Relaxed surfaces of TaMoC (C2/m)

Miller indices refer to the conventional cell with roughly a = 10.9 Å, b = 3.1 Å, c = 5.4 Å, beta = 118.5°. A slab's termination, or an adsorbate's site, needn't be the most stable one. Unless it was free, the lattice is the bulk crystal's, which may come from another functional.

A (001) slab (6 C, 6 Mo and 6 Ta atoms), relaxed in r2SCAN:
18
Lattice="3.084 0 0 1.542 5.433 0 0 0 27.1784" pbc="T T F"
C 3.084 3.263 7.666
Mo 1.542 1.838 7.848
Ta 1.542 4.762 7.933
Ta 3.084 3.164 9.947
C 1.542 4.68 10.051
Mo 1.542 0.694 10.222
Mo 1.542 4.504 12.191
C 1.542 0.516 12.416
Ta 3.084 2.019 12.605
Ta 1.542 0.248 14.573
C 3.084 1.751 14.763
Mo 1.542 3.196 14.987
Mo 3.084 1.574 16.957
C 1.542 3.02 17.127
Ta 3.084 4.536 17.231
Ta 1.542 2.938 19.246
Mo 3.084 0.429 19.33
C 3.084 4.437 19.513

A (001) slab (6 C, 6 Mo and 6 Ta atoms), relaxed in r2SCAN:
18
Lattice="3.084 0 0 1.542 5.433 0 0 0 27.0997" pbc="T T F"
C 1.539 4.718 7.524
Ta 3.08 3.23 7.606
Mo 1.541 0.669 7.951
Mo 1.54 4.529 9.787
C 1.541 0.588 10.006
Ta 3.084 2.11 10.239
Ta 1.541 0.242 12.126
C 3.084 1.764 12.351
Mo 1.542 3.212 12.634
Mo 3.084 1.622 14.466
C 1.542 3.07 14.749
Ta 3.084 4.592 14.974
Ta 1.542 2.724 16.861
C 3.085 4.246 17.093
Mo 3.086 0.304 17.313
Mo 3.085 4.165 19.149
Ta 1.546 1.604 19.493
C 3.087 0.116 19.576

A (31-1) slab (10 C, 10 Mo and 10 Ta atoms), relaxed in r2SCAN:
30
Lattice="5.7252 0 0 -1.7593 5.932 0 0 0 24.6232" pbc="T T F"
C 0.681 2.557 7.539
C -0.22 5.513 7.588
Mo 5.487 0.673 7.693
Ta 4.545 3.571 7.715
Ta 1.641 4.477 7.849
Mo 2.458 1.498 7.944
Mo 0.616 2.57 9.837
Ta -0.342 5.474 9.895
C 2.438 1.46 9.997
C 1.549 4.466 9.972
Ta 4.344 0.443 10.107
Mo 3.364 3.376 10.185
Mo 1.456 4.426 12.117
Ta 2.243 1.407 12.172
C 4.134 0.388 12.292
C 3.253 3.311 12.331
Ta -0.581 2.292 12.451
Mo 4.171 5.205 12.506
Mo 4.022 0.323 14.438
Ta 3.043 3.256 14.516
C 4.949 2.239 14.627
Ta 0.243 4.158 14.728
C 4.078 5.165 14.651
Mo 1.045 1.13 14.786
Mo 4.929 2.202 16.679
Ta 3.986 5.154 16.774
Ta 2.842 0.128 16.908
Mo 1.899 3.026 16.93
C 0.122 4.119 17.035
C 0.981 1.142 17.084

A (201) slab (10 C, 10 Mo and 10 Ta atoms), relaxed in r2SCAN:
30
Lattice="3.084 0 0 1.542 9.2834 0 0 0 28.3126" pbc="T T F"
Mo 1.542 7.03 7.63
C 3.084 5.621 7.837
Ta 1.542 4.372 8.635
Ta 1.542 0.207 8.763
C 1.542 8.128 9.351
Mo 3.084 6.686 9.848
Mo 3.084 2.414 10.189
C 1.542 1.034 10.716
Ta 1.542 8.905 11.321
Ta 1.542 4.772 11.49
C 3.084 3.358 12.085
Mo 1.542 1.983 12.622
Mo 3.084 6.988 12.942
C 1.542 5.617 13.472
Ta 3.084 4.211 14.066
Ta 3.084 0.069 14.247
C 3.084 7.947 14.841
Mo 1.542 6.575 15.37
Mo 1.542 2.297 15.69
C 3.084 0.923 16.228
Ta 3.084 8.792 16.823
Ta 3.084 4.658 16.991
C 1.542 3.246 17.596
Mo 3.084 1.867 18.124
Mo 1.542 6.878 18.465
C 3.084 5.436 18.961
Ta 1.542 4.074 19.549
Ta 3.084 9.192 19.678
C 1.542 7.943 20.475
Mo 3.084 6.534 20.683
